Relaxed structures: P213 CoSi(100) on Pnna GeAsSe(001)

5 cells of CoSi(100) on 2 of GeAsSe(001), with [02-1] along [100]; the film is strained by +4.1% and +4.1% in the plane and −2.3% along its normal. The learned potential PET-MAD placed the film on the substrate, for up to three pairs of terminations. DFT then relaxed up to 6 Å on each side of the interface, with the rest of the substrate held and the rest of the film rigid, and the same atoms of each slab alone.

The interface (32 As, 60 Co, 32 Ge, 32 Se and 60 Si atoms), relaxed in r2SCAN+rVV10:
216
Lattice="10.1823 0 0 0 10.1889 0 0 0 48" pbc="T T F"
Se 4.739 1.583 6.742
Se 9.83 1.583 6.742
Se 2.9 8.609 6.74
Se 7.992 8.609 6.74
As 2.148 4.232 7.018
As 7.239 4.232 7.018
As 0.402 5.965 7.017
As 5.493 5.965 7.017
Ge 3.823 0 8.225
Ge 8.914 0 8.225
Ge 1.03 2.556 8.417
Ge 6.122 2.556 8.417
Ge 1.521 7.64 8.418
Ge 6.612 7.64 8.418
Ge 3.821 5.096 8.621
Ge 8.912 5.096 8.621
As 2.145 0.879 9.817
As 7.237 0.879 9.817
As 0.406 9.315 9.822
As 5.497 9.315 9.822
Se 4.718 3.491 10.096
Se 9.809 3.491 10.096
Se 2.925 6.698 10.096
Se 8.016 6.698 10.096
Se 2.181 3.502 12.719
Se 7.272 3.502 12.719
Se 0.365 6.687 12.719
Se 5.456 6.687 12.719
As 4.691 0.873 12.954
As 9.783 0.873 12.954
As 2.945 9.316 12.954
As 8.037 9.316 12.954
Ge 1.273 5.094 14.205
Ge 6.364 5.094 14.205
Ge 3.595 2.547 14.381
Ge 8.687 2.547 14.381
Ge 4.041 7.642 14.381
Ge 9.133 7.642 14.381
Ge 1.273 0 14.556
Ge 6.364 0 14.556
As 4.691 4.222 15.807
As 9.783 4.222 15.807
As 2.945 5.967 15.807
As 8.037 5.967 15.807
Se 2.181 1.592 16.042
Se 7.272 1.592 16.042
Se 0.365 8.597 16.042
Se 5.456 8.597 16.042
Se 4.726 1.592 18.641
Se 9.818 1.592 18.641
Se 2.91 8.597 18.641
Se 8.002 8.597 18.641
As 2.146 4.222 18.876
As 7.237 4.222 18.876
As 0.4 5.967 18.876
As 5.491 5.967 18.876
Ge 3.818 0 20.127
Ge 8.909 0 20.127
Ge 1.05 2.547 20.302
Ge 6.141 2.547 20.302
Ge 1.496 7.642 20.302
Ge 6.587 7.642 20.302
Ge 3.818 5.094 20.478
Ge 8.909 5.094 20.478
As 2.146 0.873 21.729
As 7.237 0.873 21.729
As 0.4 9.316 21.729
As 5.491 9.316 21.729
Se 4.726 3.502 21.964
Se 9.818 3.502 21.964
Se 2.91 6.687 21.964
Se 8.002 6.687 21.964
As 2.932 9.381 24.385
As 4.827 0.756 24.53
Se 2.133 3.575 24.544
Se 5.612 6.825 24.614
As 9.626 1.021 24.9
Se 7.65 3.851 24.888
As 8.148 9.254 24.881
Se 0.264 6.395 24.973
Ge 3.526 7.368 25.837
Ge 3.797 2.533 25.887
Ge 1.418 0.144 26.067
Ge 6.503 5.399 26.255
Ge 6.178 9.855 26.296
Ge 1.245 4.752 26.459
Ge 9.294 7.808 26.47
Ge 8.597 2.486 26.611
As 4.826 4.098 27.516
Se 2.492 1.595 27.621
Se 6.655 1.578 27.692
Se 4.582 8.65 27.713
Se 0.908 8.712 27.788
As 7.891 6.549 27.978
As 2.941 5.542 28.139
As 9.85 3.82 28.348
Co 8.927 5.479 29.747
Si 5.127 3.36 29.936
Co 2.636 3.755 29.905
Si 7.007 7.579 29.907
Co 4.718 7.804 29.919
Co 0.666 9.673 29.923
Si 9.201 1.196 29.963
Co 6.829 1.559 29.955
Si 3.068 9.537 30.041
Si 1.092 5.516 30.057
Si 1.621 1.586 30.589
Co 0.048 3.304 30.636
Si 7.639 3.659 30.581
Si 9.724 7.705 30.605
Si 5.676 9.834 30.626
Si 3.738 5.777 30.666
Co 4.078 1.4 30.785
Co 6.151 5.499 30.768
Co 2.067 7.523 30.839
Co 8.152 9.466 30.793
Co 8.345 1.811 31.987
Si 5.934 1.994 32.04
Co 4.248 3.865 31.992
Si 1.839 4.034 32.019
Co 0.14 5.884 32.027
Si 7.992 6.07 31.96
Co 6.266 7.942 32.021
Co 2.173 9.983 32.05
Si 9.998 10.112 32.045
Si 3.899 8.122 32.057
Si 3.231 1.742 32.834
Si 9.353 3.764 32.781
Si 5.292 5.803 32.839
Si 7.301 9.878 32.842
Co 0.727 1.967 32.863
Co 6.855 3.996 32.869
Co 2.781 6.019 32.886
Si 1.172 7.839 32.855
Co 8.862 8.049 32.886
Co 4.815 10.108 32.894
Co 6.705 1.527 34.117
Co 2.614 3.564 34.107
Co 8.727 5.581 34.1
Co 4.661 7.634 34.127
Co 0.574 9.679 34.134
Si 9.09 1.35 34.163
Si 5.016 3.39 34.157
Si 0.937 5.423 34.163
Si 7.053 7.449 34.17
Si 2.977 9.505 34.175
Co 4.096 1.393 35.014
Si 1.578 1.618 34.964
Co 0.024 3.431 35.014
Si 7.688 3.656 34.964
Co 6.133 5.469 35.014
Si 3.615 5.694 34.964
Co 2.06 7.506 35.014
Si 9.724 7.731 34.964
Co 8.169 9.544 35.014
Si 5.651 9.769 34.964
Co 8.294 1.836 36.235
Co 4.221 3.874 36.235
Co 0.148 5.912 36.235
Co 6.257 7.95 36.235
Co 2.184 9.988 36.235
Si 5.912 1.991 36.291
Si 1.84 4.029 36.291
Si 7.949 6.067 36.291
Si 3.876 8.105 36.291
Si 9.985 10.143 36.291
Si 3.225 1.722 37.087
Co 0.717 1.947 37.135
Si 9.334 3.76 37.087
Co 6.827 3.985 37.135
Si 5.261 5.798 37.087
Co 2.754 6.022 37.135
Si 1.188 7.835 37.087
Co 8.863 8.06 37.135
Si 7.298 9.873 37.087
Co 4.79 10.098 37.135
Co 6.685 1.504 38.346
Co 2.612 3.542 38.346
Co 8.721 5.58 38.346
Co 4.649 7.618 38.346
Co 0.576 9.655 38.346
Si 9.087 1.335 38.428
Si 5.014 3.373 38.428
Si 0.941 5.41 38.428
Si 7.05 7.448 38.428
Si 2.977 9.486 38.428
Co 4.065 1.41 39.212
Si 1.58 1.604 39.206
Co 10.174 3.448 39.212
Si 7.689 3.642 39.206
Co 6.101 5.486 39.212
Si 3.616 5.68 39.206
Co 2.028 7.523 39.212
Si 9.726 7.718 39.206
Co 8.138 9.561 39.212
Si 5.653 9.755 39.206
Co 8.279 1.778 40.47
Co 4.206 3.816 40.47
Co 0.133 5.854 40.47
Co 6.243 7.892 40.47
Co 2.17 9.929 40.47
Si 5.901 1.996 40.687
Si 1.828 4.034 40.687
Si 7.937 6.072 40.687
Si 3.864 8.11 40.687
Si 9.974 10.147 40.687
Co 0.762 2.017 41.216
Co 6.871 4.055 41.216
Co 2.798 6.093 41.216
Co 8.908 8.13 41.216
Co 4.835 10.168 41.216
Si 3.111 1.737 41.279
Si 9.22 3.774 41.279
Si 5.147 5.812 41.279
Si 1.074 7.85 41.279
Si 7.184 9.887 41.279

The strained slab of P213 CoSi(100) alone (60 Co and 60 Si atoms), relaxed in r2SCAN+rVV10:
120
Lattice="10.1823 0 0 0 10.1889 0 0 0 25.6" pbc="T T F"
Si 9.218 1.264 7.175
Co 6.776 1.576 7.219
Si 5.145 3.301 7.175
Co 2.703 3.614 7.219
Si 1.072 5.339 7.175
Co 8.812 5.652 7.219
Si 7.181 7.377 7.175
Co 4.739 7.689 7.219
Si 3.108 9.415 7.175
Co 0.667 9.727 7.219
Si 1.629 1.619 7.733
Si 7.738 3.657 7.733
Si 3.665 5.695 7.733
Si 9.774 7.732 7.733
Si 5.701 9.77 7.733
Co 4.092 1.351 7.929
Co 0.019 3.389 7.929
Co 6.128 5.427 7.929
Co 2.055 7.465 7.929
Co 8.165 9.502 7.929
Co 8.364 1.825 9.203
Si 5.936 1.996 9.232
Co 4.292 3.862 9.203
Si 1.863 4.034 9.232
Co 0.219 5.9 9.203
Si 7.973 6.072 9.232
Co 6.328 7.938 9.203
Si 3.9 8.11 9.232
Co 2.255 9.976 9.203
Si 10.009 10.147 9.232
Si 3.249 1.741 9.994
Co 0.757 1.964 10.047
Si 9.359 3.779 9.994
Co 6.866 4.002 10.048
Si 5.286 5.817 9.994
Co 2.793 6.04 10.048
Si 1.213 7.854 9.994
Co 8.902 8.077 10.048
Si 7.322 9.892 9.994
Co 4.83 10.115 10.048
Si 9.117 1.356 11.349
Co 6.721 1.526 11.299
Si 5.044 3.394 11.349
Co 2.648 3.564 11.299
Si 0.971 5.431 11.349
Co 8.758 5.601 11.299
Si 7.081 7.469 11.349
Co 4.685 7.639 11.299
Si 3.008 9.507 11.349
Co 0.612 9.677 11.299
Si 1.603 1.625 12.14
Si 7.713 3.663 12.14
Si 3.64 5.701 12.14
Si 9.749 7.739 12.14
Si 5.676 9.777 12.14
Co 4.122 1.401 12.189
Co 0.049 3.438 12.189
Co 6.158 5.476 12.189
Co 2.085 7.514 12.189
Co 8.194 9.552 12.189
Co 8.319 1.844 13.411
Co 4.246 3.882 13.411
Co 0.173 5.919 13.411
Co 6.282 7.957 13.411
Co 2.209 9.995 13.411
Si 5.938 1.999 13.466
Si 1.865 4.037 13.466
Si 7.974 6.074 13.466
Si 3.901 8.112 13.466
Si 10.011 10.15 13.466
Si 3.25 1.729 14.262
Co 0.742 1.954 14.311
Si 9.359 3.767 14.262
Co 6.852 3.992 14.311
Si 5.286 5.805 14.262
Co 2.779 6.03 14.311
Si 1.213 7.843 14.262
Co 8.888 8.068 14.311
Si 7.323 9.88 14.262
Co 4.815 10.105 14.311
Co 6.71 1.512 15.522
Co 2.637 3.549 15.522
Co 8.746 5.587 15.522
Co 4.674 7.625 15.522
Co 0.601 9.663 15.522
Si 9.112 1.342 15.604
Si 5.039 3.38 15.604
Si 0.966 5.418 15.604
Si 7.075 7.455 15.604
Si 3.002 9.493 15.604
Co 4.09 1.417 16.387
Si 1.605 1.612 16.382
Co 0.017 3.455 16.387
Si 7.714 3.649 16.382
Co 6.126 5.493 16.387
Si 3.641 5.687 16.382
Co 2.053 7.531 16.387
Si 9.751 7.725 16.382
Co 8.163 9.568 16.387
Si 5.678 9.763 16.382
Co 8.304 1.786 17.645
Co 4.231 3.823 17.645
Co 0.159 5.861 17.645
Co 6.268 7.899 17.645
Co 2.195 9.937 17.645
Si 5.926 2.004 17.862
Si 1.853 4.042 17.862
Si 7.962 6.079 17.862
Si 3.889 8.117 17.862
Si 9.999 10.155 17.862
Co 0.787 2.025 18.392
Co 6.896 4.062 18.392
Co 2.824 6.1 18.392
Co 8.933 8.138 18.392
Co 4.86 10.175 18.392
Si 3.136 1.744 18.455
Si 9.245 3.782 18.455
Si 5.172 5.819 18.455
Si 1.099 7.857 18.455
Si 7.209 9.895 18.455
